Relaxed point defects in Mg4N2O (R3m)

Each is one defect in a periodic cell, named by the atoms that it adds and removes. Nearby atoms may have rearranged, and its site needn't be the most stable one. Unless it was free, the lattice is the bulk crystal's, which may come from another functional.

Mg in place of one N atom (Mg37N17O9, charge -2, atomic moments summing to 0.4 μB), relaxed in r2SCAN+rVV10:
63
Lattice="-1.7103 -4.9373 8.4671 -3.4206 -3.9498 -8.4671 5.1309 -8.8871 0" pbc="T T T"
Mg 1.707 -12.833 -5.682
N -0.028 -11.832 -5.374
N -1.696 -8.878 -5.447
N -3.41 -5.955 -5.401
Mg -0.001 -9.871 -5.31
Mg -1.701 -6.91 -5.312
Mg -1.661 -8.853 -3.376
Mg 1.643 -8.851 -3.356
Mg 0.004 -5.924 -3.357
Mg -3.378 -5.827 -3.391
Mg -1.773 -3.046 -3.391
Mg 0.04 -11.871 -3.349
O 3.209 -9.981 -3.027
O -0.01 -9.873 -2.878
O -1.686 -6.887 -2.927
O 1.682 -6.892 -2.902
O -0.006 -3.98 -2.925
O 1.696 -12.828 -2.783
Mg 0.049 -15.454 -1.059
Mg 3.145 -10.084 -1.06
Mg -3.124 -10.038 -1.08
Mg -1.7 -12.83 -0.892
Mg 0.001 -9.883 -0.893
Mg -1.744 -6.891 -0.95
Mg 1.711 -6.912 -0.94
Mg -0.035 -3.93 -0.948
Mg 1.713 -12.837 -0.842
N 1.767 -14.713 0.017
N 3.365 -11.944 0.017
N -0.002 -11.845 0.005
N -1.62 -8.886 -0.018
N 1.625 -8.889 -0.03
N -0.004 -5.921 -0.032
Mg -1.723 -10.85 1.041
Mg -0.004 -7.887 0.995
Mg 1.7 -4.937 0.996
Mg 0.026 -13.859 1.062
Mg 1.755 -10.862 1.061
Mg 3.237 -7.794 1.054
Mg -3.237 -7.727 1.062
Mg -1.716 -4.932 1.099
Mg -0.059 -2.217 1.063
N 0.001 -7.913 3.019
N -0.013 -13.81 3.061
Mg -0.003 -11.846 3.109
N -1.704 -10.863 3.056
N 1.693 -10.854 3.061
N -3.386 -7.891 3.067
Mg -1.705 -8.893 3.154
Mg 1.708 -8.886 3.153
N -1.703 -4.939 3.164
Mg 1.704 -14.802 3.324
Mg 3.409 -11.846 3.323
Mg 0.012 -5.929 3.266
Mg 1.648 -10.818 5.111
Mg -0.002 -7.957 5.09
O 3.408 -11.612 5.442
O 0.198 -6.037 5.415
Mg -1.683 -4.951 5.372
O 1.705 -8.877 5.591
Mg -1.698 -4.943 8.234
N 1.671 -10.784 8.437
N 0.046 -7.973 8.45

O in place of one N atom (Mg100N49O26, charge +1), relaxed in r2SCAN+rVV10:
175
Lattice="-8.5516 -4.9373 8.4671 0 9.8745 8.4671 -8.5516 4.9373 -8.4671" pbc="T T T"
Mg -8.548 4.935 -5.318
Mg -11.962 2.968 -3.344
Mg -8.552 2.96 -3.349
Mg -5.141 2.967 -3.344
Mg -10.263 5.924 -3.348
Mg -6.84 5.924 -3.349
Mg -8.552 8.873 -3.344
O -13.674 1.98 -2.892
O -10.259 1.972 -2.892
O -6.844 1.972 -2.893
O -3.429 1.978 -2.893
O -11.973 4.941 -2.892
O -8.551 4.936 -2.899
O -5.131 4.94 -2.892
O -10.266 7.897 -2.892
O -6.838 7.897 -2.892
O -8.552 10.85 -2.893
Mg -13.67 1.981 -0.917
Mg -10.258 1.97 -0.915
Mg -6.843 1.97 -0.916
Mg -3.43 1.979 -0.918
Mg -11.973 4.942 -0.916
Mg -8.55 4.936 -0.92
Mg -5.128 4.941 -0.916
Mg -10.267 7.897 -0.916
Mg -6.836 7.897 -0.916
Mg -8.552 10.847 -0.918
N -11.968 2.964 -0.025
N -8.55 2.957 -0.026
N -5.131 2.962 -0.026
N -10.262 5.924 -0.024
N -6.838 5.924 -0.025
N -8.551 8.881 -0.025
Mg -15.395 0.982 1
Mg -11.967 0.987 1.013
Mg -8.55 0.983 1.018
Mg -5.134 0.986 1.014
Mg -1.706 0.983 1
Mg -10.258 3.949 1.012
Mg -6.842 3.948 1.011
Mg -13.679 3.951 1.014
Mg -3.422 3.951 1.013
Mg -11.973 6.912 1.016
Mg -8.55 6.907 1.012
Mg -5.128 6.911 1.018
Mg -10.262 9.868 1.014
Mg -6.839 9.868 1.014
Mg -8.549 12.839 1
N -15.391 0.985 3.035
N -11.966 0.982 3.046
N -8.549 0.977 3.049
N -5.131 0.982 3.047
N -1.706 0.984 3.036
N -10.258 3.948 3.044
N -6.84 3.948 3.043
N -13.681 3.952 3.046
N -3.417 3.951 3.046
N -11.976 6.913 3.049
N -8.549 6.909 3.044
N -5.122 6.913 3.049
N -10.264 9.871 3.047
N -6.834 9.87 3.047
N -8.549 12.835 3.035
Mg -13.681 0.001 3.148
Mg -3.417 0.001 3.148
Mg -15.388 2.958 3.148
Mg -11.969 2.961 3.137
Mg -8.549 2.956 3.134
Mg -5.129 2.961 3.137
Mg -1.71 2.958 3.148
Mg -10.262 5.924 3.135
Mg -6.835 5.924 3.134
Mg -8.549 8.884 3.138
Mg -10.257 11.846 3.148
Mg -6.842 11.846 3.148
Mg -10.258 -0.013 3.153
Mg -6.84 -0.012 3.151
Mg -13.688 5.929 3.153
Mg -3.411 5.928 3.151
Mg -11.979 8.888 3.152
Mg -5.119 8.889 3.152
Mg -10.28 -1.967 5.136
Mg -6.821 -1.966 5.135
Mg -11.971 0.992 5.123
Mg -8.552 0.993 5.123
Mg -5.131 0.993 5.123
Mg -13.677 3.946 5.123
Mg -3.427 3.946 5.123
Mg -10.258 3.951 5.113
Mg -6.846 3.951 5.113
Mg -15.396 6.889 5.137
Mg -11.967 6.908 5.123
Mg -8.552 6.907 5.113
Mg -5.136 6.908 5.123
Mg -1.709 6.89 5.135
Mg -13.665 9.887 5.137
Mg -10.257 9.87 5.123
Mg -6.846 9.869 5.123
Mg -3.436 9.884 5.135
O -8.551 -2.981 5.53
O -15.409 8.895 5.529
O -1.695 8.894 5.531
O -10.261 0 5.576
O -6.842 0.001 5.575
O -11.964 2.966 5.588
O -8.552 2.966 5.592
O -5.141 2.967 5.588
O -13.682 5.924 5.576
O -10.259 5.922 5.592
O -6.845 5.922 5.591
O -3.422 5.923 5.575
O -11.972 8.885 5.575
O -8.552 8.877 5.588
O -5.131 8.885 5.575
Mg -8.55 -2.947 7.537
Mg -15.378 8.877 7.537
Mg -1.724 8.877 7.538
Mg -10.259 0.003 7.552
Mg -6.84 0.003 7.551
Mg -11.965 2.965 7.565
Mg -8.55 2.953 7.566
Mg -5.135 2.964 7.564
Mg -13.677 5.921 7.553
Mg -10.269 5.928 7.566
Mg -6.833 5.928 7.565
Mg -3.424 5.922 7.552
Mg -11.967 8.884 7.552
Mg -8.551 8.879 7.565
Mg -5.134 8.882 7.552
N -10.262 -1.977 8.423
N -6.839 -1.977 8.425
N -11.963 0.991 8.449
N -15.394 6.908 8.422
N -1.708 6.91 8.425
N -13.681 9.875 8.423
N -6.841 9.864 8.449
N -3.42 9.874 8.423
N -8.55 0.984 8.451
N -5.138 0.991 8.451
N -13.674 3.951 8.451
N -10.243 3.958 8.498
N -6.857 3.958 8.496
N -3.428 3.953 8.45
N -11.973 6.913 8.452
N -8.551 6.89 8.496
N -5.128 6.911 8.451
N -10.26 9.864 8.451
Mg -8.55 -0.999 9.476
Mg -10.255 1.968 9.488
Mg -6.845 1.97 9.49
Mg -11.973 4.942 9.489
Mg -8.549 4.935 9.455
Mg -5.129 4.941 9.49
Mg -13.691 7.902 9.476
Mg -10.266 7.896 9.49
Mg -6.835 7.895 9.488
Mg -3.412 7.902 9.476
N -8.549 -0.997 11.51
N -10.241 1.985 11.523
N -6.858 1.986 11.525
N -11.948 4.946 11.524
N -5.15 4.945 11.525
N -13.687 7.901 11.51
N -10.258 7.873 11.525
N -6.841 7.874 11.523
N -3.412 7.901 11.51
Mg -8.55 0.971 11.622
O -8.55 4.935 11.552
Mg -11.983 6.918 11.625
Mg -5.116 6.918 11.621
Mg -10.274 3.939 11.66
Mg -6.825 3.94 11.666
Mg -8.549 6.927 11.663
Mg -8.553 4.937 13.705
N -8.551 4.936 16.841

N in place of one O atom (Mg100N51O24, charge -1), relaxed in r2SCAN+rVV10:
175
Lattice="-8.5516 -4.9373 8.4671 0 9.8745 8.4671 -8.5516 4.9373 -8.4671" pbc="T T T"
Mg -8.551 4.936 -5.166
Mg -11.958 2.972 -3.335
Mg -8.554 2.969 -3.332
Mg -5.149 2.972 -3.334
Mg -10.259 5.923 -3.333
Mg -6.849 5.922 -3.332
Mg -8.554 8.869 -3.335
O -10.275 1.939 -2.885
O -6.833 1.938 -2.887
O -13.682 1.977 -2.892
O -3.425 1.977 -2.893
O -12.012 4.947 -2.886
N -8.554 4.938 -2.934
O -5.096 4.947 -2.887
O -10.291 7.928 -2.886
O -6.817 7.928 -2.885
O -8.554 10.86 -2.892
Mg -8.551 4.937 -0.958
Mg -13.684 1.975 -0.915
Mg -10.252 1.978 -0.91
Mg -6.853 1.979 -0.912
Mg -3.421 1.975 -0.916
Mg -11.964 4.946 -0.911
Mg -5.14 4.945 -0.911
Mg -10.266 7.888 -0.91
Mg -6.839 7.89 -0.91
Mg -8.552 10.863 -0.915
N -8.552 2.945 0.032
N -11.972 2.964 -0.024
N -5.133 2.962 -0.024
N -10.275 5.931 0.034
N -6.827 5.933 0.032
N -8.553 8.885 -0.024
Mg -15.417 0.972 1.017
Mg -11.972 0.988 1.012
Mg -8.554 0.985 1.024
Mg -5.13 0.987 1.012
Mg -1.686 0.973 1.015
Mg -13.682 3.95 1.013
Mg -3.421 3.948 1.012
Mg -10.253 3.953 1.021
Mg -6.85 3.954 1.02
Mg -11.972 6.912 1.024
Mg -8.551 6.902 1.021
Mg -5.131 6.913 1.024
Mg -10.262 9.873 1.013
Mg -6.842 9.873 1.012
Mg -8.551 12.865 1.017
N -15.378 0.992 3.023
N -11.964 0.989 3.045
N -5.136 0.988 3.045
N -1.721 0.993 3.021
N -13.676 3.952 3.045
N -3.424 3.953 3.045
N -10.261 9.867 3.045
N -6.839 9.866 3.045
N -8.549 12.821 3.023
N -8.55 0.985 3.057
Mg -11.968 2.963 3.143
Mg -8.55 2.96 3.132
Mg -5.132 2.963 3.141
N -10.259 3.95 3.055
N -6.841 3.949 3.054
Mg -10.262 5.925 3.132
Mg -6.839 5.924 3.132
N -11.972 6.911 3.057
N -8.55 6.909 3.055
N -5.128 6.911 3.057
Mg -8.55 8.883 3.144
Mg -13.679 0.005 3.156
Mg -10.258 -0.001 3.153
Mg -6.842 -0.002 3.152
Mg -3.42 0.005 3.154
Mg -15.386 2.958 3.157
Mg -1.715 2.959 3.155
Mg -13.681 5.925 3.151
Mg -3.419 5.925 3.152
Mg -11.972 8.885 3.152
Mg -5.128 8.884 3.153
Mg -10.255 11.845 3.157
Mg -6.844 11.844 3.155
Mg -10.268 -1.968 5.131
Mg -6.839 -1.968 5.131
Mg -11.963 0.996 5.123
Mg -8.553 0.994 5.126
Mg -5.143 0.995 5.122
Mg -13.674 3.955 5.122
Mg -10.258 3.954 5.123
Mg -6.849 3.954 5.122
Mg -3.434 3.956 5.122
Mg -15.391 6.906 5.13
Mg -11.969 6.91 5.126
Mg -8.554 6.906 5.123
Mg -5.138 6.909 5.126
Mg -1.715 6.905 5.13
Mg -13.677 9.876 5.13
Mg -10.263 9.864 5.122
Mg -6.845 9.862 5.123
Mg -3.431 9.875 5.13
O -8.554 -2.957 5.566
O -10.258 0.006 5.583
O -6.849 0.006 5.583
O -11.965 2.969 5.586
O -8.554 2.966 5.59
O -5.142 2.968 5.584
O -13.677 5.927 5.582
O -10.263 5.925 5.592
O -6.846 5.924 5.59
O -3.43 5.928 5.583
O -15.39 8.885 5.567
O -11.972 8.881 5.582
O -8.555 8.877 5.586
O -5.135 8.88 5.583
O -1.717 8.885 5.566
Mg -8.551 -2.955 7.541
Mg -15.386 8.883 7.541
Mg -1.717 8.883 7.54
Mg -10.262 0.002 7.559
Mg -6.842 0.002 7.559
Mg -11.969 2.964 7.562
Mg -8.551 2.964 7.564
Mg -5.135 2.964 7.56
Mg -13.681 5.926 7.558
Mg -10.261 5.924 7.565
Mg -6.842 5.924 7.564
Mg -3.424 5.925 7.559
Mg -11.973 8.885 7.558
Mg -8.552 8.884 7.563
Mg -5.133 8.886 7.559
N -10.261 -1.975 8.43
N -6.843 -1.974 8.433
N -8.552 0.989 8.449
N -15.392 6.912 8.432
N -11.971 6.911 8.448
N -5.133 6.911 8.449
N -1.712 6.912 8.432
N -13.683 9.873 8.432
N -3.421 9.872 8.43
N -11.967 0.991 8.453
N -5.137 0.993 8.452
N -13.674 3.954 8.452
N -10.258 3.951 8.453
N -6.844 3.951 8.453
N -3.43 3.952 8.452
N -8.551 6.908 8.453
N -10.262 9.865 8.452
N -6.843 9.868 8.453
Mg -8.552 -0.997 9.484
Mg -10.259 1.974 9.489
Mg -6.845 1.974 9.489
Mg -11.968 4.94 9.491
Mg -8.551 4.937 9.494
Mg -5.134 4.94 9.49
Mg -13.69 7.903 9.484
Mg -10.263 7.894 9.491
Mg -6.84 7.897 9.49
Mg -3.414 7.904 9.484
N -8.55 -0.993 11.518
N -10.259 1.972 11.522
N -6.84 1.972 11.522
N -11.972 4.937 11.523
N -8.55 4.935 11.525
N -5.129 4.937 11.522
N -13.684 7.9 11.519
N -10.262 7.898 11.523
N -6.838 7.898 11.522
N -3.415 7.9 11.518
Mg -8.55 0.981 11.627
Mg -10.261 3.948 11.628
Mg -6.839 3.948 11.629
Mg -11.975 6.913 11.627
Mg -8.55 6.911 11.628
Mg -5.125 6.914 11.627
Mg -8.553 4.937 13.601
N -8.552 4.937 16.854
